Relaxed structures: Im-3m W(111) on P-4m2 AlGaAs2(100) [zincblende (110)]

5 cells of W(111) on 4 of AlGaAs2(100), with [1-21] along [010]; the film is strained by +3.3% and +1.6% in the plane and −1.5% along its normal. The learned potential PET-MAD placed the film on the substrate, for up to three pairs of terminations. DFT then relaxed up to 6 Å on each side of the interface, with the rest of the substrate held and the rest of the film rigid, and the same atoms of each slab alone.

The interface (Al24As48Ga24W65), relaxed in r2SCAN+rVV10:
161
Lattice="-7.9918 0 0 -3.9959 -11.3438 0 0 0 48" pbc="T T F"
As -9.993 -7.261 7.055
As -5.997 -7.261 7.055
As -5.997 -1.589 7.055
As -2.001 -1.589 7.055
Ga -7.995 -6.09 7.747
Ga -3.999 -6.09 7.747
Ga -7.995 -0.418 7.747
Ga -3.999 -0.418 7.747
Al -9.99 -8.497 9.187
Al -5.994 -8.497 9.187
Al -5.994 -2.825 9.187
Al -1.998 -2.825 9.187
As -7.994 -9.912 9.304
As -3.998 -9.912 9.304
As -7.994 -4.24 9.304
As -3.998 -4.24 9.304
As -9.987 -7.128 11.259
As -5.991 -7.128 11.259
Ga -7.988 -5.69 11.302
Ga -3.992 -5.69 11.302
As -5.991 -1.456 11.259
As -1.995 -1.456 11.259
Ga -7.988 -0.018 11.302
Ga -3.992 -0.018 11.302
As -7.992 -9.923 13.28
As -3.996 -9.923 13.28
Al -9.99 -8.508 13.28
Al -5.994 -8.508 13.28
As -7.992 -4.251 13.28
As -3.996 -4.251 13.28
Al -5.994 -2.836 13.28
Al -1.998 -2.836 13.28
As -9.99 -7.093 15.278
As -5.994 -7.093 15.278
Ga -7.992 -5.672 15.278
Ga -3.996 -5.672 15.278
As -5.994 -1.421 15.278
As -1.998 -1.421 15.278
Ga -3.996 0 15.278
Ga 0 0 15.278
As -7.992 -9.923 17.276
As -3.996 -9.923 17.276
Al -9.99 -8.508 17.276
Al -5.994 -8.508 17.276
As -7.992 -4.251 17.276
As -3.996 -4.251 17.276
Al -5.994 -2.836 17.276
Al -1.998 -2.836 17.276
As -9.99 -7.093 19.274
As -5.994 -7.093 19.274
Ga -7.992 -5.672 19.274
Ga -3.996 -5.672 19.274
As -5.994 -1.421 19.274
As -1.998 -1.421 19.274
Ga -3.996 0 19.274
Ga 0 0 19.274
As -7.992 -9.923 21.272
As -3.996 -9.923 21.272
Al -9.99 -8.508 21.272
Al -5.994 -8.508 21.272
As -7.992 -4.251 21.272
As -3.996 -4.251 21.272
Al -5.994 -2.836 21.272
Al -1.998 -2.836 21.272
As -9.99 -7.093 23.27
As -5.994 -7.093 23.27
Ga -7.992 -5.672 23.27
Ga -3.996 -5.672 23.27
As -5.994 -1.421 23.27
As -1.998 -1.421 23.27
Ga -3.996 0 23.27
Ga 0 0 23.27
As -7.977 -9.897 25.242
As -4.037 -9.857 25.153
Al -9.986 -8.54 25.235
As -4.02 -4.239 25.243
Al -6.027 -8.466 25.311
As -7.992 -4.268 25.272
Al -6.008 -2.827 25.291
Al -2.01 -2.829 25.361
Ga -4.028 -11.334 27.036
Ga -4.046 -5.846 27.057
As -10.01 -7.197 27.226
Ga -8.004 -5.837 27.159
Ga -7.914 -11.186 27.301
As -5.942 -1.336 27.275
As -5.963 -7.301 27.501
As -1.989 -1.454 27.512
As -7.848 -3.982 28.903
As -3.816 -9.932 28.986
Al -3.935 -2.349 29.012
As -3.562 -4.745 29.125
As -7.388 -9.983 29.551
Al -10.604 -7.928 29.557
Al -6.804 -6.127 29.716
Al -6.758 -1.468 29.706
W -5.511 -8.382 30.315
W -9.691 -10.415 30.545
W -9.506 -5.726 30.492
W -1.656 -1.458 30.463
W -5.625 -3.765 30.57
W -8.299 -8.105 31.237
W -4.295 -6.041 31.265
W -4.327 -1.396 31.335
W -4.311 -10.624 31.365
W -8.284 -3.598 31.399
W -6.94 -10.499 32.172
W -2.967 -8.222 32.232
W -2.974 -3.66 32.221
W -6.926 -5.981 32.288
W -6.955 -1.429 32.313
W -5.626 -8.26 33.048
W -9.628 -10.476 33.096
W -9.629 -5.937 33.069
W -5.615 -3.705 33.125
W -1.663 -1.427 33.094
W -4.312 -10.497 34.038
W -8.289 -8.233 33.985
W -4.291 -5.973 34.002
W -4.297 -1.404 34.028
W -8.29 -3.695 34.057
W -6.98 -10.486 34.879
W -2.97 -8.228 34.878
W -6.965 -5.971 34.898
W -2.974 -3.699 34.873
W -6.965 -1.418 34.916
W -9.632 -10.499 35.8
W -5.636 -8.23 35.8
W -9.632 -5.962 35.8
W -5.636 -3.693 35.8
W -1.64 -1.424 35.8
W -4.305 -10.501 36.713
W -8.301 -8.232 36.713
W -4.305 -5.963 36.713
W -8.301 -3.694 36.713
W -4.305 -1.425 36.713
W -6.971 -10.502 37.603
W -2.975 -8.233 37.603
W -6.971 -5.964 37.603
W -2.975 -3.696 37.603
W -6.971 -1.427 37.603
W -9.634 -10.502 38.512
W -5.638 -8.234 38.512
W -9.634 -5.965 38.512
W -5.638 -3.696 38.512
W -1.642 -1.427 38.512
W -4.31 -10.505 39.455
W -8.306 -8.236 39.455
W -4.31 -5.968 39.455
W -8.306 -3.699 39.455
W -4.31 -1.43 39.455
W -6.971 -10.507 40.227
W -2.975 -8.238 40.227
W -6.971 -5.969 40.227
W -2.975 -3.7 40.227
W -6.971 -1.431 40.227
W -9.629 -10.505 40.967
W -5.633 -8.236 40.967
W -9.629 -5.967 40.967
W -5.633 -3.698 40.967
W -1.637 -1.43 40.967

The strained slab of Im-3m W(111) alone (W65), relaxed in r2SCAN+rVV10:
65
Lattice="-7.9918 0 0 -3.9959 -11.3438 0 0 0 24" pbc="T T F"
W -9.651 -10.524 6.864
W -5.655 -8.255 6.864
W -9.651 -5.987 6.864
W -5.655 -3.718 6.864
W -1.659 -1.449 6.865
W -4.319 -10.53 7.578
W -8.315 -8.262 7.578
W -4.319 -5.993 7.578
W -8.315 -3.724 7.578
W -4.319 -1.455 7.578
W -6.989 -10.531 8.277
W -2.993 -8.262 8.277
W -6.989 -5.993 8.277
W -2.993 -3.724 8.277
W -6.989 -1.456 8.277
W -9.655 -10.53 9.308
W -5.659 -8.262 9.308
W -9.655 -5.993 9.308
W -5.659 -3.724 9.308
W -1.663 -1.455 9.308
W -4.321 -10.528 10.175
W -8.317 -8.259 10.175
W -4.321 -5.991 10.175
W -8.317 -3.722 10.175
W -4.321 -1.453 10.175
W -6.988 -10.527 11.064
W -2.992 -8.258 11.064
W -6.988 -5.99 11.064
W -2.992 -3.721 11.064
W -6.988 -1.452 11.064
W -9.652 -10.524 11.995
W -5.656 -8.255 11.995
W -9.652 -5.987 11.995
W -5.656 -3.718 11.995
W -1.661 -1.449 11.995
W -4.326 -10.525 12.908
W -8.322 -8.257 12.908
W -4.326 -5.988 12.908
W -8.322 -3.719 12.908
W -4.326 -1.45 12.908
W -6.992 -10.527 13.798
W -2.996 -8.258 13.798
W -6.992 -5.989 13.798
W -2.996 -3.721 13.798
W -6.992 -1.452 13.798
W -9.654 -10.527 14.706
W -5.658 -8.259 14.706
W -9.654 -5.99 14.706
W -5.658 -3.721 14.706
W -1.662 -1.452 14.706
W -4.331 -10.53 15.649
W -8.327 -8.261 15.649
W -4.331 -5.993 15.649
W -8.327 -3.724 15.649
W -4.331 -1.455 15.649
W -6.992 -10.531 16.422
W -2.996 -8.263 16.422
W -6.992 -5.994 16.422
W -2.996 -3.725 16.422
W -6.992 -1.457 16.422
W -9.65 -10.53 17.162
W -5.654 -8.261 17.162
W -9.65 -5.992 17.162
W -5.654 -3.723 17.162
W -1.658 -1.455 17.162

The interface (Al24As48Ga24W65), relaxed in r2SCAN+rVV10:
161
Lattice="-7.9918 0 0 -3.9959 -11.3438 0 0 0 48" pbc="T T F"
As -8.001 -10.103 7.043
As -4.005 -10.103 7.043
As -8.001 -4.431 7.043
As -4.005 -4.431 7.043
Al -9.998 -8.917 7.7
Al -6.002 -8.917 7.7
Al -6.002 -3.245 7.7
Al -2.006 -3.245 7.7
Ga -7.992 -11.322 9.19
Ga -3.996 -11.322 9.19
Ga -7.992 -5.65 9.19
Ga -3.996 -5.65 9.19
As -9.991 -7.084 9.282
As -5.995 -7.084 9.282
As -5.995 -1.412 9.282
As -1.999 -1.412 9.282
As -7.995 -9.939 11.256
As -3.999 -9.939 11.256
Al -9.992 -8.516 11.282
Al -5.996 -8.516 11.282
As -7.995 -4.267 11.256
As -3.999 -4.267 11.256
Al -5.996 -2.844 11.282
Al -2 -2.844 11.282
As -9.99 -7.093 13.267
As -5.994 -7.093 13.267
Ga -7.992 -5.672 13.267
Ga -3.996 -5.672 13.267
As -5.994 -1.421 13.267
As -1.998 -1.421 13.267
Ga -3.996 0 13.267
Ga 0 0 13.267
As -7.992 -9.923 15.265
As -3.996 -9.923 15.265
Al -9.99 -8.508 15.265
Al -5.994 -8.508 15.265
As -7.992 -4.251 15.265
As -3.996 -4.251 15.265
Al -5.994 -2.836 15.265
Al -1.998 -2.836 15.265
As -9.99 -7.093 17.263
As -5.994 -7.093 17.263
Ga -7.992 -5.672 17.263
Ga -3.996 -5.672 17.263
As -5.994 -1.421 17.263
As -1.998 -1.421 17.263
Ga -3.996 0 17.263
Ga 0 0 17.263
As -7.992 -9.923 19.261
As -3.996 -9.923 19.261
Al -9.99 -8.508 19.261
Al -5.994 -8.508 19.261
As -7.992 -4.251 19.261
As -3.996 -4.251 19.261
Al -5.994 -2.836 19.261
Al -1.998 -2.836 19.261
As -9.99 -7.093 21.259
As -5.994 -7.093 21.259
Ga -7.992 -5.672 21.259
Ga -3.996 -5.672 21.259
As -5.994 -1.421 21.259
As -1.998 -1.421 21.259
Ga -3.996 0 21.259
Ga 0 0 21.259
As -7.992 -9.923 23.257
As -3.996 -9.923 23.257
Al -9.99 -8.508 23.257
Al -5.994 -8.508 23.257
As -7.992 -4.251 23.257
As -3.996 -4.251 23.257
Al -5.994 -2.836 23.257
Al -1.998 -2.836 23.257
As -9.981 -7.099 25.248
As -6.014 -7.026 25.184
As -2.027 -1.391 25.198
Ga -7.969 -0.064 25.212
Ga -8.012 -11.339 25.287
Ga -3.984 -5.666 25.316
Ga -8.022 -5.65 25.274
As -5.972 -1.442 25.283
Al -6.005 -8.678 26.926
As -3.959 -9.952 27.144
Al -2.024 -2.848 27.13
Al -9.919 -8.596 27.191
As -7.971 -4.137 27.24
As -7.921 -10.07 27.45
As -4.033 -4.204 27.387
Al -5.998 -2.692 27.403
As -9.617 -6.704 28.82
As -5.544 -7.537 28.977
As -1.753 -1.339 29.037
Ga -4.333 -10.505 29.547
Ga -4.774 -5.427 29.521
As -5.06 -1.545 29.563
Ga -8.656 -8.748 29.725
Ga -8.502 -3.983 29.678
W -7.316 -10.887 30.292
W -3.292 -3.561 30.38
W -3.356 -8.215 30.475
W -7.357 -6.263 30.483
W -7.487 -1.565 30.513
W -10.051 -10.645 31.218
W -6.076 -8.53 31.259
W -10.065 -5.997 31.256
W -6.077 -3.827 31.255
W -2.023 -1.578 31.494
W -4.716 -10.648 32.236
W -4.716 -6.088 32.209
W -4.717 -1.563 32.226
W -8.715 -8.392 32.272
W -8.704 -3.847 32.272
W -3.391 -8.362 33.041
W -7.388 -10.663 33.064
W -7.378 -6.131 33.057
W -3.397 -3.836 33.052
W -7.374 -1.566 33.091
W -10.047 -10.65 33.968
W -6.043 -8.386 33.992
W -10.046 -6.109 33.998
W -6.048 -3.837 33.975
W -2.061 -1.573 34.081
W -4.715 -10.646 34.873
W -8.726 -8.379 34.873
W -4.727 -6.117 34.851
W -8.714 -3.85 34.885
W -4.739 -1.576 34.876
W -7.389 -10.652 35.782
W -3.393 -8.383 35.782
W -7.389 -6.114 35.782
W -3.393 -3.845 35.782
W -7.389 -1.577 35.782
W -10.055 -10.653 36.695
W -6.059 -8.384 36.695
W -10.055 -6.115 36.695
W -6.059 -3.847 36.695
W -2.063 -1.578 36.695
W -4.729 -10.654 37.585
W -8.725 -8.385 37.585
W -4.729 -6.117 37.585
W -8.725 -3.848 37.585
W -4.729 -1.579 37.585
W -7.391 -10.655 38.494
W -3.396 -8.386 38.494
W -7.391 -6.117 38.494
W -3.395 -3.849 38.494
W -7.391 -1.58 38.494
W -10.06 -10.658 39.437
W -6.064 -8.389 39.437
W -10.06 -6.12 39.437
W -6.064 -3.851 39.437
W -2.068 -1.583 39.437
W -4.729 -10.659 40.209
W -8.725 -8.39 40.209
W -4.729 -6.122 40.209
W -8.725 -3.853 40.209
W -4.729 -1.584 40.209
W -7.387 -10.657 40.95
W -3.391 -8.388 40.95
W -7.387 -6.119 40.95
W -3.391 -3.851 40.95
W -7.387 -1.582 40.95
